Relaxed structures: Fm-3m Rh(111) on Fm-3m Rb2PtCl6(111)

7 cells of Rh(111) on 1 of Rb2PtCl6(111), with [3-1-2] along [10-1]; the film is strained by −2.0% and −2.0% in the plane and +1.3% along its normal. The learned potential PET-MAD placed the film on the substrate, for up to three pairs of terminations. DFT then relaxed up to 6 Å on each side of the interface, with the rest of the substrate held and the rest of the film rigid, and the same atoms of each slab alone.

The interface (Cl24Pt4Rb8Rh42), relaxed in r2SCAN+rVV10:
78
Lattice="6.9548 0 0 -3.4774 6.0231 0 0 0 48" pbc="T T F"
Cl 1.659 0.958 7.274
Cl 5.301 0.956 7.274
Cl 3.479 4.114 7.271
Rb 0.005 4.013 7.376
Pt 0.004 0.002 8.614
Cl 0.001 1.897 9.985
Cl -1.833 5.077 9.984
Cl 1.839 5.073 9.982
Rb 3.481 2.01 10.082
Rb 0 0 12.925
Cl 3.477 0.103 12.997
Cl 1.828 2.96 12.997
Cl 5.127 2.96 12.997
Pt 3.477 2.008 14.344
Cl 1.828 1.055 15.691
Cl 5.127 1.055 15.691
Cl 3.477 3.913 15.691
Rb 0 4.015 15.764
Rb 3.477 2.008 18.603
Cl 0 2.111 18.676
Cl -1.65 4.968 18.676
Cl 1.65 4.968 18.676
Pt 0 4.015 20.023
Rb 0 0 21.443
Cl -1.65 3.063 21.37
Cl 1.65 3.063 21.37
Cl 0 5.92 21.37
Rb -0.005 4.002 24.186
Cl 5.249 0.844 24.401
Cl 1.586 1.022 24.404
Cl 3.574 4.104 24.401
Pt 3.469 6.002 25.837
Rb 3.47 1.988 26.709
Cl -0.16 1.889 27.307
Cl 1.886 4.911 27.302
Cl -1.752 5.174 27.305
Rh -0.504 1.42 29.662
Rh 2.462 4.836 29.659
Rh -1.984 5.697 29.661
Rh 3.966 0.544 29.819
Rh 1.982 2.259 29.818
Rh 4.459 3.121 29.817
Rh -0.009 3.985 29.787
Rh 2.468 0.816 31.938
Rh 4.966 1.685 31.936
Rh 2.966 3.416 31.936
Rh 3.467 5.987 31.878
Rh 0.479 2.542 31.955
Rh -1.501 4.274 31.955
Rh 0.99 5.122 31.955
Rh 5.453 0.254 34.128
Rh 0.983 1.109 34.128
Rh -1.004 2.828 34.141
Rh 1.482 3.696 34.141
Rh 3.959 4.554 34.129
Rh -0.514 5.415 34.141
Rh 3.465 1.972 34.15
Rh 3.964 0.534 36.364
Rh -0.507 1.395 36.364
Rh 1.977 2.255 36.364
Rh 4.46 3.115 36.364
Rh -0.01 3.976 36.364
Rh 2.473 4.836 36.364
Rh -1.998 5.697 36.364
Rh 2.478 0.814 38.55
Rh 4.962 1.674 38.55
Rh 0.491 2.535 38.55
Rh 2.974 3.395 38.55
Rh -1.497 4.255 38.55
Rh 0.987 5.116 38.55
Rh 3.471 5.976 38.55
Rh 5.458 0.242 40.724
Rh 0.987 1.102 40.724
Rh 3.471 1.963 40.724
Rh -1 2.823 40.724
Rh 1.484 3.683 40.724
Rh 3.967 4.544 40.724
Rh -0.504 5.404 40.724

The strained slab of Fm-3m Rh(111) alone (Rh42), relaxed in r2SCAN+rVV10:
42
Lattice="6.9548 0 0 -3.4774 6.0231 0 0 0 24" pbc="T T F"
Rh 3.963 0.537 6.529
Rh -0.509 1.398 6.529
Rh 1.975 2.259 6.529
Rh 4.459 3.12 6.529
Rh -0.012 3.98 6.529
Rh 2.472 4.84 6.529
Rh -1.999 5.701 6.529
Rh 2.47 0.825 8.702
Rh 4.954 1.686 8.702
Rh 0.483 2.546 8.703
Rh 2.967 3.406 8.701
Rh -1.504 4.267 8.703
Rh 0.979 5.127 8.703
Rh 3.464 5.988 8.701
Rh 5.45 0.254 10.89
Rh 0.979 1.114 10.889
Rh 3.463 1.975 10.889
Rh -1.008 2.835 10.89
Rh 1.476 3.696 10.89
Rh 3.959 4.556 10.889
Rh -0.512 5.416 10.89
Rh 3.958 0.543 13.111
Rh -0.513 1.404 13.111
Rh 1.971 2.264 13.111
Rh 4.455 3.125 13.111
Rh -0.016 3.985 13.111
Rh 2.468 4.846 13.111
Rh -2.003 5.706 13.111
Rh 2.472 0.823 15.297
Rh 4.956 1.683 15.297
Rh 0.485 2.544 15.297
Rh 2.969 3.404 15.297
Rh -1.502 4.265 15.297
Rh 0.982 5.125 15.297
Rh 3.466 5.986 15.297
Rh 5.452 0.251 17.471
Rh 0.981 1.111 17.471
Rh 3.465 1.972 17.471
Rh -1.006 2.832 17.471
Rh 1.478 3.693 17.471
Rh 3.962 4.553 17.471
Rh -0.509 5.414 17.471
